Relaxed structures from a DFT study of Ti(CH3CH(CH3)O) adsorbed on Al-terminated γ-TiAl(110)

They can include metastable forms and reference structures, such as a clean host or a free molecule. Learned potentials proposed many of the starting structures, and made any amorphous part.

A slab (Al48C3H7OTi37, net moment 0.7 μB), relaxed in rev-vdW-DF2 with the first 48 atoms held:
96
Lattice="12.1905 0 0 -4.0635 11.2331 0 0 0 27.5" pbc="T T F"
Al 0 1.404 6
Al 4.064 1.404 6
Al 8.127 1.404 6
Al 0 4.212 6
Al 4.064 4.212 6
Al 8.127 4.212 6
Al 0 7.021 6
Al 4.064 7.021 6
Al 8.127 7.021 6
Al 0 9.829 6
Al 4.064 9.829 6
Al 8.127 9.829 6
Ti 2.032 0 7.404
Ti 6.095 0 7.404
Ti 10.159 0 7.404
Ti 2.032 2.808 7.404
Ti 6.095 2.808 7.404
Ti 10.159 2.808 7.404
Ti -2.032 5.617 7.404
Ti 2.032 5.617 7.404
Ti 6.095 5.617 7.404
Ti -2.032 8.425 7.404
Ti 2.032 8.425 7.404
Ti 6.095 8.425 7.404
Al 0 1.404 8.808
Al 4.064 1.404 8.808
Al 8.127 1.404 8.808
Al 0 4.212 8.808
Al 4.064 4.212 8.808
Al 8.127 4.212 8.808
Al 0 7.021 8.808
Al 4.064 7.021 8.808
Al 8.127 7.021 8.808
Al 0 9.829 8.808
Al 4.064 9.829 8.808
Al 8.127 9.829 8.808
Ti 2.032 0 10.212
Ti 6.095 0 10.212
Ti 10.159 0 10.212
Ti 2.032 2.808 10.212
Ti 6.095 2.808 10.212
Ti 10.159 2.808 10.212
Ti -2.032 5.617 10.212
Ti 2.032 5.617 10.212
Ti 6.095 5.617 10.212
Ti -2.032 8.425 10.212
Ti 2.032 8.425 10.212
Ti 6.095 8.425 10.212
Al -0.004 1.389 11.632
Al 4.069 1.419 11.64
Al 8.125 1.406 11.641
Al -0.003 4.196 11.614
Al 4.046 4.206 11.643
Al 8.151 4.196 11.63
Al -0.001 7.037 11.613
Al 4.044 7.028 11.645
Al 8.149 7.037 11.632
Al 0.004 9.844 11.63
Al 4.064 9.822 11.642
Al 8.12 9.818 11.641
Ti 6.128 5.615 12.91
Ti 2.035 0.003 13.047
Ti 2.011 2.81 13.043
Ti 10.172 2.797 13.042
Ti -1.965 5.617 13.006
Ti 1.942 5.617 13.016
Ti -2.012 8.432 13.041
Ti 2.011 8.429 13.041
Ti 6.094 0.026 13.05
Ti 6.099 2.851 13.108
Ti 6.091 8.381 13.114
Ti 6.092 11.206 13.052
Al -0.004 1.389 14.363
Al 4.047 1.42 14.37
Al 8.145 1.407 14.372
Al -0.01 4.2 14.367
Al 3.979 4.228 14.399
Al 8.216 4.22 14.384
Al -0.004 7.033 14.367
Al 3.973 7.009 14.404
Al 8.215 7.014 14.389
Al 0.003 9.845 14.364
Al 4.037 9.825 14.372
Al 8.143 9.82 14.369
Ti 6.111 5.61 15.561
O 6.471 5.456 17.312
H 8.338 3.578 17.8
H 9.048 6.035 17.81
H 6.762 3.112 18.497
C 7.168 5.244 18.532
H 7.972 7.26 18.539
C 7.62 3.791 18.607
C 8.331 6.225 18.625
H 6.45 5.448 19.349
H 8.108 3.587 19.572
H 8.855 6.114 19.586

A slab (Al48C3H7OTi37, net moment 0.4 μB), relaxed in rev-vdW-DF2 with the first 48 atoms held:
96
Lattice="12.1905 0 0 -4.0635 11.2331 0 0 0 27.5" pbc="T T F"
Al 0 1.404 6
Al 4.064 1.404 6
Al 8.127 1.404 6
Al 0 4.212 6
Al 4.064 4.212 6
Al 8.127 4.212 6
Al 0 7.021 6
Al 4.064 7.021 6
Al 8.127 7.021 6
Al 0 9.829 6
Al 4.064 9.829 6
Al 8.127 9.829 6
Ti 2.032 0 7.404
Ti 6.095 0 7.404
Ti 10.159 0 7.404
Ti 2.032 2.808 7.404
Ti 6.095 2.808 7.404
Ti 10.159 2.808 7.404
Ti -2.032 5.617 7.404
Ti 2.032 5.617 7.404
Ti 6.095 5.617 7.404
Ti -2.032 8.425 7.404
Ti 2.032 8.425 7.404
Ti 6.095 8.425 7.404
Al 0 1.404 8.808
Al 4.064 1.404 8.808
Al 8.127 1.404 8.808
Al 0 4.212 8.808
Al 4.064 4.212 8.808
Al 8.127 4.212 8.808
Al 0 7.021 8.808
Al 4.064 7.021 8.808
Al 8.127 7.021 8.808
Al 0 9.829 8.808
Al 4.064 9.829 8.808
Al 8.127 9.829 8.808
Ti 2.032 0 10.212
Ti 6.095 0 10.212
Ti 10.159 0 10.212
Ti 2.032 2.808 10.212
Ti 6.095 2.808 10.212
Ti 10.159 2.808 10.212
Ti -2.032 5.617 10.212
Ti 2.032 5.617 10.212
Ti 6.095 5.617 10.212
Ti -2.032 8.425 10.212
Ti 2.032 8.425 10.212
Ti 6.095 8.425 10.212
Al 0.01 1.395 11.612
Al 4.043 1.374 11.615
Al 0.015 4.23 11.619
Al 4.032 4.235 11.609
Al 0.006 7.032 11.634
Al 4.065 7.027 11.634
Al 8.122 6.999 11.64
Al 0.007 9.833 11.638
Al 4.066 9.844 11.636
Al 8.122 9.812 11.625
Al 8.141 1.414 11.656
Al 8.136 4.207 11.656
Ti 10.189 0.01 13.03
Ti 2.013 2.815 13.005
Ti 5.97 2.819 12.997
Ti 10.28 2.814 13.027
Ti -2.042 8.412 13.046
Ti 6.103 8.401 13.042
Ti 2.041 8.456 13.042
Ti -2.069 11.208 13.028
Ti 6.117 0.043 13.106
Ti -2.008 5.603 13.052
Ti 2.045 5.636 13.052
Ti 6.067 5.577 13.096
Al 3.97 1.354 14.339
Al 0.021 1.397 14.364
Al 8.221 1.426 14.402
Al 0.042 4.228 14.378
Al 8.201 4.18 14.398
Al 0.012 7.033 14.36
Al 4.057 7.05 14.352
Al 8.132 6.993 14.365
Al -0.014 9.824 14.353
Al 4.095 9.838 14.363
Al 8.121 9.811 14.361
Al 3.935 4.255 14.499
Ti 6.038 2.847 15.473
O 4.54 3.906 16.271
H 2.794 3.058 16.982
H 2.682 5.523 17.294
C 3.671 3.599 17.392
H 4.71 1.746 17.851
C 3.214 4.901 18.028
C 4.421 2.687 18.351
H 4.079 5.468 18.406
H 5.326 3.189 18.731
H 2.532 4.697 18.867
H 3.791 2.419 19.211

A slab (Al48C3H7OTi37, net moment 0.5 μB), relaxed in rev-vdW-DF2 with the first 48 atoms held:
96
Lattice="12.1905 0 0 -4.0635 11.2331 0 0 0 27.5" pbc="T T F"
Al 0 1.404 6
Al 4.064 1.404 6
Al 8.127 1.404 6
Al 0 4.212 6
Al 4.064 4.212 6
Al 8.127 4.212 6
Al 0 7.021 6
Al 4.064 7.021 6
Al 8.127 7.021 6
Al 0 9.829 6
Al 4.064 9.829 6
Al 8.127 9.829 6
Ti 2.032 0 7.404
Ti 6.095 0 7.404
Ti 10.159 0 7.404
Ti 2.032 2.808 7.404
Ti 6.095 2.808 7.404
Ti 10.159 2.808 7.404
Ti -2.032 5.617 7.404
Ti 2.032 5.617 7.404
Ti 6.095 5.617 7.404
Ti -2.032 8.425 7.404
Ti 2.032 8.425 7.404
Ti 6.095 8.425 7.404
Al 0 1.404 8.808
Al 4.064 1.404 8.808
Al 8.127 1.404 8.808
Al 0 4.212 8.808
Al 4.064 4.212 8.808
Al 8.127 4.212 8.808
Al 0 7.021 8.808
Al 4.064 7.021 8.808
Al 8.127 7.021 8.808
Al 0 9.829 8.808
Al 4.064 9.829 8.808
Al 8.127 9.829 8.808
Ti 2.032 0 10.212
Ti 6.095 0 10.212
Ti 10.159 0 10.212
Ti 2.032 2.808 10.212
Ti 6.095 2.808 10.212
Ti 10.159 2.808 10.212
Ti -2.032 5.617 10.212
Ti 2.032 5.617 10.212
Ti 6.095 5.617 10.212
Ti -2.032 8.425 10.212
Ti 2.032 8.425 10.212
Ti 6.095 8.425 10.212
Al 0.004 1.423 11.624
Al 4.061 1.388 11.637
Al 8.12 1.401 11.638
Al 0.006 4.235 11.639
Al 4.062 4.206 11.631
Al 8.12 4.203 11.635
Al 4.094 6.997 11.609
Al 8.111 7.002 11.618
Al 8.116 9.839 11.61
Al 4.084 9.86 11.614
Al -0.006 7.029 11.657
Al -0.013 9.819 11.658
Ti 10.196 0.026 13.027
Ti 2.024 2.832 13.042
Ti 6.086 2.778 13.042
Ti 10.17 2.824 13.046
Ti 10.14 5.632 13.05
Ti -2.159 8.42 13.026
Ti 2.172 8.415 13.008
Ti 6.111 8.417 13.002
Ti -2.067 11.224 13.029
Ti 6.073 5.6 13.057
Ti 2.061 5.657 13.095
Ti 2.015 11.188 13.109
Al 4.071 4.181 14.344
Al 4.165 9.88 14.343
Al 0.004 1.423 14.361
Al 4.031 1.393 14.363
Al 8.143 1.412 14.353
Al -0.006 4.241 14.366
Al 8.113 4.203 14.359
Al 8.087 7.004 14.371
Al -0.077 7.058 14.395
Al -0.104 9.81 14.402
Al 8.103 9.837 14.364
Al 4.198 6.988 14.531
Ti 2.076 8.404 15.473
O 3.513 7.309 16.291
H 6.086 7.734 17.051
H 5.174 5.33 17.184
C 4.079 7.148 17.621
H 5.061 9.089 17.585
H 3.483 5.062 17.7
C 5.307 8.033 17.771
C 4.379 5.677 17.864
H 3.297 7.48 18.33
H 5.718 7.943 18.787
H 4.722 5.528 18.899

A slab (Al48C3H7OTi37, net moment 0.5 μB), relaxed in rev-vdW-DF2 with the first 48 atoms held:
96
Lattice="12.1905 0 0 -4.0635 11.2331 0 0 0 27.5" pbc="T T F"
Al 0 1.404 6
Al 4.064 1.404 6
Al 8.127 1.404 6
Al 0 4.212 6
Al 4.064 4.212 6
Al 8.127 4.212 6
Al 0 7.021 6
Al 4.064 7.021 6
Al 8.127 7.021 6
Al 0 9.829 6
Al 4.064 9.829 6
Al 8.127 9.829 6
Ti 2.032 0 7.404
Ti 6.095 0 7.404
Ti 10.159 0 7.404
Ti 2.032 2.808 7.404
Ti 6.095 2.808 7.404
Ti 10.159 2.808 7.404
Ti -2.032 5.617 7.404
Ti 2.032 5.617 7.404
Ti 6.095 5.617 7.404
Ti -2.032 8.425 7.404
Ti 2.032 8.425 7.404
Ti 6.095 8.425 7.404
Al 0 1.404 8.808
Al 4.064 1.404 8.808
Al 8.127 1.404 8.808
Al 0 4.212 8.808
Al 4.064 4.212 8.808
Al 8.127 4.212 8.808
Al 0 7.021 8.808
Al 4.064 7.021 8.808
Al 8.127 7.021 8.808
Al 0 9.829 8.808
Al 4.064 9.829 8.808
Al 8.127 9.829 8.808
Ti 2.032 0 10.212
Ti 6.095 0 10.212
Ti 10.159 0 10.212
Ti 2.032 2.808 10.212
Ti 6.095 2.808 10.212
Ti 10.159 2.808 10.212
Ti -2.032 5.617 10.212
Ti 2.032 5.617 10.212
Ti 6.095 5.617 10.212
Ti -2.032 8.425 10.212
Ti 2.032 8.425 10.212
Ti 6.095 8.425 10.212
Al 0.005 1.407 11.638
Al 4.066 1.422 11.639
Al 8.123 1.383 11.624
Al -0.024 4.181 11.614
Al 8.139 4.201 11.609
Al -0.029 7.045 11.611
Al 8.144 7.04 11.617
Al 0.002 9.837 11.634
Al 4.057 9.805 11.64
Al 8.133 9.838 11.635
Al 4.078 4.221 11.657
Al 4.071 7.012 11.657
Ti 2.038 0.034 13.042
Ti 6.136 2.818 13.03
Ti 10.122 2.779 13.025
Ti 1.895 5.618 12.993
Ti 6.229 5.621 13.026
Ti 10.142 5.622 13
Ti 2.039 11.21 13.047
Ti 6.085 11.214 13.047
Ti 2.043 2.856 13.112
Ti -2.013 8.443 13.053
Ti 2.003 8.382 13.092
Ti 6.118 8.406 13.053
Al -0.014 9.861 14.349
Al -0.019 1.396 14.354
Al 4.094 1.421 14.363
Al 8.125 1.383 14.361
Al -0.108 4.167 14.351
Al 4.17 4.236 14.397
Al 8.156 4.203 14.365
Al 4.137 6.98 14.394
Al 8.174 7.035 14.375
Al 4.069 9.797 14.367
Al 8.142 9.839 14.359
Al -0.147 7.042 14.515
Ti 1.981 5.635 15.471
O 0.557 6.772 16.269
H 0.701 8.713 16.951
H -1.613 7.884 17.336
C 0.544 7.701 17.378
H 2.664 7.438 17.772
C -0.815 7.641 18.054
C 1.701 7.37 18.307
H -1 6.633 18.454
H 1.587 6.354 18.719
H -0.863 8.364 18.882
H 1.74 8.076 19.149

A slab (Al48C3H7OTi37, net moment 0.7 μB), relaxed in rev-vdW-DF2 with the first 48 atoms held:
96
Lattice="12.1905 0 0 -4.0635 11.2331 0 0 0 27.5" pbc="T T F"
Al 0 1.404 6
Al 4.064 1.404 6
Al 8.127 1.404 6
Al 0 4.212 6
Al 4.064 4.212 6
Al 8.127 4.212 6
Al 0 7.021 6
Al 4.064 7.021 6
Al 8.127 7.021 6
Al 0 9.829 6
Al 4.064 9.829 6
Al 8.127 9.829 6
Ti 2.032 0 7.404
Ti 6.095 0 7.404
Ti 10.159 0 7.404
Ti 2.032 2.808 7.404
Ti 6.095 2.808 7.404
Ti 10.159 2.808 7.404
Ti -2.032 5.617 7.404
Ti 2.032 5.617 7.404
Ti 6.095 5.617 7.404
Ti -2.032 8.425 7.404
Ti 2.032 8.425 7.404
Ti 6.095 8.425 7.404
Al 0 1.404 8.808
Al 4.064 1.404 8.808
Al 8.127 1.404 8.808
Al 0 4.212 8.808
Al 4.064 4.212 8.808
Al 8.127 4.212 8.808
Al 0 7.021 8.808
Al 4.064 7.021 8.808
Al 8.127 7.021 8.808
Al 0 9.829 8.808
Al 4.064 9.829 8.808
Al 8.127 9.829 8.808
Ti 2.032 0 10.212
Ti 6.095 0 10.212
Ti 10.159 0 10.212
Ti 2.032 2.808 10.212
Ti 6.095 2.808 10.212
Ti 10.159 2.808 10.212
Ti -2.032 5.617 10.212
Ti 2.032 5.617 10.212
Ti 6.095 5.617 10.212
Ti -2.032 8.425 10.212
Ti 2.032 8.425 10.212
Ti 6.095 8.425 10.212
Al 0.001 1.388 11.613
Al 4.042 1.388 11.633
Al 8.147 1.396 11.645
Al 0.004 4.229 11.614
Al 4.04 4.228 11.63
Al 8.145 4.219 11.643
Al 0.004 7.035 11.632
Al 4.066 7.018 11.641
Al 8.122 7.006 11.64
Al 0.007 9.84 11.641
Al 4.063 9.835 11.642
Al 8.124 9.813 11.63
Ti 6.064 2.809 12.909
Ti 1.965 2.808 13.006
Ti 10.248 2.808 13.015
Ti -2.011 5.615 13.043
Ti 2.019 5.628 13.042
Ti -2.035 8.422 13.047
Ti -2.052 11.226 13.041
Ti 6.116 11.229 13.041
Ti 6.1 0.044 13.114
Ti 6.091 5.573 13.108
Ti 6.097 8.399 13.05
Ti 2.035 8.451 13.052
Al 0.004 1.392 14.367
Al 3.976 1.41 14.39
Al 8.218 1.415 14.404
Al 0.009 4.225 14.367
Al 3.975 4.204 14.385
Al 8.211 4.196 14.398
Al 0.004 7.035 14.363
Al 4.046 7.018 14.372
Al 8.143 7.005 14.37
Al -0.015 9.838 14.369
Al 4.09 9.833 14.372
Al 8.124 9.813 14.364
Ti 6.081 2.813 15.561
O 5.735 2.971 17.314
H 3.148 2.469 17.838
H 3.933 4.904 17.828
C 5.058 3.2 18.543
H 5.53 5.318 18.511
H 4.193 1.209 18.552
C 3.867 2.255 18.645
C 4.653 4.666 18.628
H 5.779 2.971 19.351
H 3.357 2.378 19.611
H 4.181 4.882 19.597
